Relaxed crystal structures

RbNaHfTe3 (C2/c), relaxed in r2SCAN+rVV10:
{"group": "C2/c", "cell": {"a": 7.761, "b": 15.541, "c": 7.528, "beta": 104.35}, "sites": [["Rb", "4e", 0, 0.2501, 0.25], ["Na", "4e", 0, 0.5814, 0.25], ["Hf", "4e", 0, 0.9475, 0.25], ["Te", "4e", 0, 0.7742, 0.25], ["Te", "8f", 0.2391, 0.0469, 0.5081]]}

BaHfTe3 (Pnma), relaxed in r2SCAN+rVV10:
{"group": "Pnma", "cell": {"a": 9.699, "b": 4.279, "c": 16.019}, "sites": [["Ba", "4c", 0.4331, 0.25, 0.8259], ["Hf", "4c", 0.1623, 0.25, 0.0576], ["Te", "4c", 0.2873, 0.25, 0.2146], ["Te", "4c", 0.1645, 0.25, 0.4948], ["Te", "4c", 0.0274, 0.25, 0.8931]]}

SrHfTe3 (Pnma), relaxed in r2SCAN+rVV10:
{"group": "Pnma", "cell": {"a": 9.682, "b": 4.201, "c": 15.568}, "sites": [["Sr", "4c", 0.4445, 0.25, 0.8228], ["Hf", "4c", 0.1673, 0.25, 0.0548], ["Te", "4c", 0.287, 0.25, 0.2187], ["Te", "4c", 0.1585, 0.25, 0.4875], ["Te", "4c", 0.0205, 0.25, 0.8915]]}

Ba2HfZrTe6 (Pmc21), relaxed in r2SCAN+rVV10:
{"group": "Pmc2_1", "cell": {"a": 4.289, "b": 16.034, "c": 9.71}, "sites": [["Ba", "2a", 0, 0.5762, 0.4331], ["Ba", "2b", 0.5, 0.9247, 0.566], ["Hf", "2a", 0, 0.8074, 0.161], ["Zr", "2b", 0.5, 0.6921, 0.8364], ["Te", "2a", 0, 0.9642, 0.2868], ["Te", "2b", 0.5, 0.5339, 0.7118], ["Te", "2a", 0, 0.2437, 0.1624], ["Te", "2b", 0.5, 0.2551, 0.8349], ["Te", "2a", 0, 0.6427, 0.0286], ["Te", "2b", 0.5, 0.8576, 0.9732]]}

BaSrHf2Te6 (Pmc21), relaxed in r2SCAN+rVV10:
{"group": "Pmc2_1", "cell": {"a": 4.24, "b": 15.809, "c": 9.687}, "sites": [["Ba", "2a", 0, 0.5766, 0.435], ["Sr", "2b", 0.5, 0.9279, 0.5562], ["Hf", "2a", 0, 0.8097, 0.1656], ["Hf", "2b", 0.5, 0.6971, 0.8369], ["Te", "2a", 0, 0.9707, 0.286], ["Te", "2b", 0.5, 0.5372, 0.7137], ["Te", "2a", 0, 0.2365, 0.1642], ["Te", "2b", 0.5, 0.2525, 0.842], ["Te", "2a", 0, 0.6448, 0.0271], ["Te", "2b", 0.5, 0.8604, 0.9779]]}

Cu2HfTe3 (C2/m), relaxed in r2SCAN+rVV10:
{"group": "C2/m", "cell": {"a": 19.96, "b": 4.044, "c": 7.372, "beta": 93.86}, "sites": [["Hf", "4i", 0.8359, 0, 0.9261], ["Cu", "4i", 0.4473, 0, 0.7962], ["Cu", "4i", 0.9724, 0, 0.3024], ["Te", "4i", 0.2489, 0, 0.765], ["Te", "4i", 0.9036, 0, 0.5994], ["Te", "4i", 0.4154, 0, 0.1291]]}

BaSrHf2Te6 (P21/m), relaxed in r2SCAN+rVV10:
{"group": "P2_1/m", "cell": {"a": 9.664, "b": 4.237, "c": 15.84, "beta": 89.73}, "sites": [["Ba", "2e", 0.4326, 0.25, 0.8239], ["Sr", "2e", 0.94, 0.25, 0.6751], ["Hf", "2e", 0.1608, 0.25, 0.0601], ["Hf", "2e", 0.6681, 0.25, 0.447], ["Te", "2e", 0.2795, 0.25, 0.2206], ["Te", "2e", 0.7969, 0.25, 0.2881], ["Te", "2e", 0.1597, 0.25, 0.4869], ["Te", "2e", 0.6631, 0.25, 0.0036], ["Te", "2e", 0.0311, 0.25, 0.8921], ["Te", "2e", 0.5188, 0.25, 0.6073]]}

BaHfTe2Se (Pnma), relaxed in r2SCAN+rVV10:
{"group": "Pnma", "cell": {"a": 9.879, "b": 4.18, "c": 15.35}, "sites": [["Ba", "4c", 0.4613, 0.25, 0.8219], ["Hf", "4c", 0.1494, 0.25, 0.0532], ["Te", "4c", 0.2679, 0.25, 0.2196], ["Te", "4c", 0.1716, 0.25, 0.4876], ["Se", "4c", 0.0106, 0.25, 0.9007]]}

Sr2Hf2Te5Se (Pmc21), relaxed in r2SCAN+rVV10:
{"group": "Pmc2_1", "cell": {"a": 4.176, "b": 15.434, "c": 9.531}, "sites": [["Sr", "2a", 0, 0.5735, 0.443], ["Sr", "2b", 0.5, 0.9304, 0.5569], ["Hf", "2a", 0, 0.8179, 0.1779], ["Hf", "2b", 0.5, 0.6957, 0.8395], ["Se", "2a", 0, 0.967, 0.2908], ["Te", "2b", 0.5, 0.5322, 0.7144], ["Te", "2a", 0, 0.2345, 0.1637], ["Te", "2b", 0.5, 0.2568, 0.8479], ["Te", "2a", 0, 0.6458, 0.0319], ["Te", "2b", 0.5, 0.8637, 0.9799]]}

BaSrHf2Te6 (Pmn21), relaxed in r2SCAN+rVV10:
{"group": "Pmn2_1", "cell": {"a": 4.238, "b": 9.672, "c": 15.826}, "sites": [["Ba", "2a", 0, 0.1873, 0.825], ["Sr", "2a", 0, 0.6899, 0.6759], ["Hf", "2a", 0, 0.9173, 0.0576], ["Hf", "2a", 0, 0.411, 0.4442], ["Te", "2a", 0, 0.0462, 0.2159], ["Te", "2a", 0, 0.527, 0.2821], ["Te", "2a", 0, 0.9067, 0.4949], ["Te", "2a", 0, 0.4159, 0.0105], ["Te", "2a", 0, 0.7792, 0.8934], ["Te", "2a", 0, 0.2715, 0.6086]]}

BaSrHf2Te6 (Pmn21), relaxed in r2SCAN+rVV10:
{"group": "Pmn2_1", "cell": {"a": 10.991, "b": 8.034, "c": 7.489}, "sites": [["Ba", "2a", 0, 0.8468, 0.99], ["Sr", "2a", 0, 0.3523, 0.5687], ["Hf", "4b", 0.7491, 0.7499, 0.5247], ["Te", "2a", 0, 0.2451, 0.1429], ["Te", "2a", 0, 0.7412, 0.4343], ["Te", "4b", 0.7991, 0.0667, 0.7013], ["Te", "4b", 0.7973, 0.5556, 0.8403]]}
